Relaxed crystal structures

AlSnO2 (I4/mmm), relaxed in r2SCAN+rVV10:
{"group": "I4/mmm", "cell": {"a": 3.428, "c": 24.426}, "sites": [["Al", "4e", 0, 0, 0.2193], ["Sn", "4e", 0, 0, 0.0708], ["O", "4d", 0, 0.5, 0.25], ["O", "4e", 0, 0, 0.1507]]}

AlSnO2 (P-3), relaxed in r2SCAN+rVV10:
{"group": "P-3", "cell": {"a": 4.819, "c": 18.14}, "sites": [["Al", "2d", "1/3", "2/3", 0.0148], ["Al", "2c", 0, 0, 0.1127], ["Al", "2d", "2/3", "1/3", 0.1274], ["O", "6g", 0.3573, 0.333, 0.0598], ["O", "6g", 0.3243, 0.0313, 0.1781], ["Sn", "2d", "1/3", "2/3", 0.2229], ["Sn", "2d", "1/3", "2/3", 0.3771], ["Sn", "2c", 0, 0, 0.422]]}

AlSnO2 (P21/c), relaxed in r2SCAN+rVV10:
{"group": "P2_1/c", "cell": {"a": 17.698, "b": 4.805, "c": 5.146, "beta": 93.14}, "sites": [["Al", "4e", 0.0584, -0.0005, 0.6952], ["Al", "4e", 0.1374, -0.0004, 0.2732], ["O", "4e", 0.0375, 0.8469, 0.3396], ["O", "4e", 0.0987, 0.3053, 0.4824], ["O", "4e", 0.1571, 0.8423, 0.6228], ["O", "4e", 0.2358, 0.3806, 0.7929], ["Sn", "4e", 0.2721, 0.5054, 0.1713], ["Sn", "4e", 0.4432, 0.0811, 0.2365]]}

AlSnO2 (P21/c), relaxed in r2SCAN+rVV10:
{"group": "P2_1/c", "cell": {"a": 8.559, "b": 5.587, "c": 4.982, "beta": 67.66}, "sites": [["Al", "4e", 0.0184, 0.1264, 0.2338], ["O", "4e", 0.1336, 0.1119, 0.4944], ["O", "4e", 0.1137, 0.6387, 0.5074], ["Sn", "4e", 0.3632, 0.8899, 0.3432]]}

AlSnO2 (P212121), relaxed in r2SCAN+rVV10:
{"group": "P2_12_12_1", "cell": {"a": 5.491, "b": 5.558, "c": 7.906}, "sites": [["Al", "4a", 0.0147, 0.2067, 0.3758], ["Sn", "4a", 0.0148, 0.1486, 0.8119], ["O", "4a", 0.0821, 0.9246, 0.2756], ["O", "4a", 0.1998, 0.7135, 0.96]]}

Al2SnO4 (P21/c), no spin, relaxed in r2SCAN+rVV10:
{"group": "P2_1/c", "cell": {"a": 12.734, "b": 4.823, "c": 5.156, "beta": 95.69}, "sites": [["Al", "4e", 0.0814, -0.0006, 0.7045], ["Al", "4e", 0.1911, -0.0006, 0.2937], ["O", "4e", 0.0522, 0.847, 0.3451], ["O", "4e", 0.1374, 0.3052, 0.4974], ["O", "4e", 0.2186, 0.8424, 0.6472], ["O", "4e", 0.3282, 0.381, 0.8288], ["Sn", "4e", 0.3784, 0.5034, 0.2131]]}

AlSnO2 (P21/c), relaxed in r2SCAN+rVV10:
{"group": "P2_1/c", "cell": {"a": 35.156, "b": 4.801, "c": 5.18, "beta": 89.58}, "sites": [["Sn", "4e", 0.0437, 0.4958, 0.7516], ["O", "4e", 0.0618, 0.6196, 0.1204], ["O", "4e", 0.1013, 0.1578, 0.2746], ["Al", "4e", 0.1113, 0.0004, 0.6201], ["O", "4e", 0.1306, 0.6945, 0.4027], ["Al", "4e", 0.1508, 0.0004, 0.1815], ["O", "4e", 0.1613, 0.1533, 0.5328], ["O", "4e", 0.1989, 0.8467, 0.1959], ["Al", "4e", 0.2094, -0.0004, 0.5472], ["O", "4e", 0.2296, 0.3054, 0.3259], ["Al", "4e", 0.249, -0.0002, 0.1086], ["O", "4e", 0.2589, 0.8419, 0.4539], ["O", "4e", 0.2984, 0.38, 0.6087], ["Sn", "4e", 0.3166, 0.5054, -0.023], ["Sn", "4e", 0.4032, 0.0936, 0.0019], ["Sn", "4e", 0.4589, 0.585, 0.0017]]}

AlSnO2 (P1), relaxed in r2SCAN+rVV10:
{"group": "P1", "cell": {"a": 35.318, "b": 4.779, "c": 5.178, "alpha": 90.08, "beta": 88.56, "gamma": 89.89}, "sites": [["Al", "1a", 0.0294, 0, 0.679], ["Al", "1a", 0.0294, 0.5001, 0.179], ["Al", "1a", 0.9711, 0.0012, 0.3211], ["Al", "1a", 0.9711, 0.5011, 0.8211], ["Al", "1a", 0.069, -0.0004, 0.2351], ["Al", "1a", 0.069, 0.4998, 0.7351], ["Al", "1a", 0.9316, 0.0016, 0.765], ["Al", "1a", 0.9316, 0.5014, 0.265], ["Al", "1a", 0.1273, 0.4984, 0.093], ["Al", "1a", 0.1273, -0.0012, 0.593], ["Al", "1a", 0.8732, 0.5026, 0.9071], ["Al", "1a", 0.8732, 0.0027, 0.407], ["Al", "1a", 0.1669, 0.4981, 0.6505], ["Al", "1a", 0.1669, -0.0016, 0.1505], ["Al", "1a", 0.8337, 0.5037, 0.3498], ["Al", "1a", 0.8337, 0.0023, 0.8494], ["O", "1a", 0.0192, 0.8469, 0.33], ["O", "1a", 0.0192, 0.6537, 0.8299], ["O", "1a", 0.9812, 0.1542, 0.6701], ["O", "1a", 0.9812, 0.3476, 0.1702], ["O", "1a", 0.0491, 0.3062, 0.4572], ["O", "1a", 0.0491, 0.1935, 0.9572], ["O", "1a", 0.9513, 0.695, 0.5431], ["O", "1a", 0.9514, 0.8076, 0.043], ["O", "1a", 0.0792, 0.846, 0.5843], ["O", "1a", 0.0792, 0.6528, 0.0843], ["O", "1a", 0.9213, 0.1553, 0.4158], ["O", "1a", 0.9213, 0.3482, 0.9159], ["O", "1a", 0.1169, 0.3456, 0.7437], ["O", "1a", 0.1169, 0.1521, 0.2436], ["O", "1a", 0.8835, 0.6557, 0.2563], ["O", "1a", 0.8835, 0.849, 0.7565], ["O", "1a", 0.1474, 0.8042, 0.8698], ["O", "1a", 0.1474, 0.6927, 0.3699], ["O", "1a", 0.8531, 0.1969, 0.1302], ["O", "1a", 0.8531, 0.3087, 0.6303], ["O", "1a", 0.1767, 0.3401, 0.994], ["O", "1a", 0.1767, 0.1559, 0.494], ["O", "1a", 0.8237, 0.6605, 0.0056], ["O", "1a", 0.8238, 0.8461, 0.5056], ["O", "1a", 0.2161, 0.8773, 0.1442], ["O", "1a", 0.2161, 0.6176, 0.644], ["O", "1a", 0.7844, 0.1215, 0.8566], ["O", "1a", 0.7845, 0.3859, 0.3576], ["O", "1a", 0.62, 0.5751, 0.5905], ["O", "1a", 0.6199, 0.077, 0.873], ["O", "1a", 0.6563, 0.0751, 0.3665], ["O", "1a", 0.657, 0.5765, 0.0831], ["Sn", "1a", 0.2343, 0.0036, 0.51], ["Sn", "1a", 0.2343, 0.4904, 0.0095], ["Sn", "1a", 0.7663, 0.9995, 0.4895], ["Sn", "1a", 0.7664, 0.5086, 0.9904], ["Sn", "1a", 0.3208, 0.5926, 0.526], ["Sn", "1a", 0.3207, 0.9059, 0.0272], ["Sn", "1a", 0.3765, 0.0823, 0.5195], ["Sn", "1a", 0.3762, 0.4139, 0.0207], ["Sn", "1a", 0.4582, 0.908, 0.5094], ["Sn", "1a", 0.4581, 0.5761, 0.0072], ["Sn", "1a", 0.5143, 0.3964, 0.499], ["Sn", "1a", 0.5134, 0.0834, -0.0019], ["Sn", "1a", 0.6007, -0.0196, 0.4978], ["Sn", "1a", 0.6009, 0.4847, -0.0272], ["Sn", "1a", 0.6758, 0.4803, 0.4596], ["Sn", "1a", 0.6759, -0.0168, -0.0148]]}

AlSnO2 (P21/c), relaxed in r2SCAN+rVV10:
{"group": "P2_1/c", "cell": {"a": 33.83, "b": 4.79, "c": 5.194, "beta": 94.55}, "sites": [["Sn", "2a", 0, 0, 0], ["O", "4e", 0.0211, 0.1486, 0.3433], ["O", "4e", 0.0591, 0.6614, 0.5323], ["Al", "4e", 0.0708, 0.4987, 0.8846], ["O", "4e", 0.0915, 0.1951, 0.6755], ["Al", "4e", 0.1116, 0.4998, 0.4674], ["O", "4e", 0.1224, 0.6546, 0.8239], ["O", "4e", 0.1619, 0.347, 0.5103], ["Al", "4e", 0.1727, 0.4996, 0.8672], ["O", "4e", 0.1937, 0.8058, 0.6581], ["Al", "4e", 0.214, 0.4997, 0.4526], ["O", "4e", 0.2243, 0.3419, 0.8033], ["O", "4e", 0.2656, 0.8797, 0.9822], ["Sn", "4e", 0.2845, 0.0059, 0.3602], ["Sn", "4e", 0.3741, 0.564, 0.4316], ["Sn", "4e", 0.4338, 0.0451, 0.4648], ["Sn", "2b", 0.5, 0, 0]]}
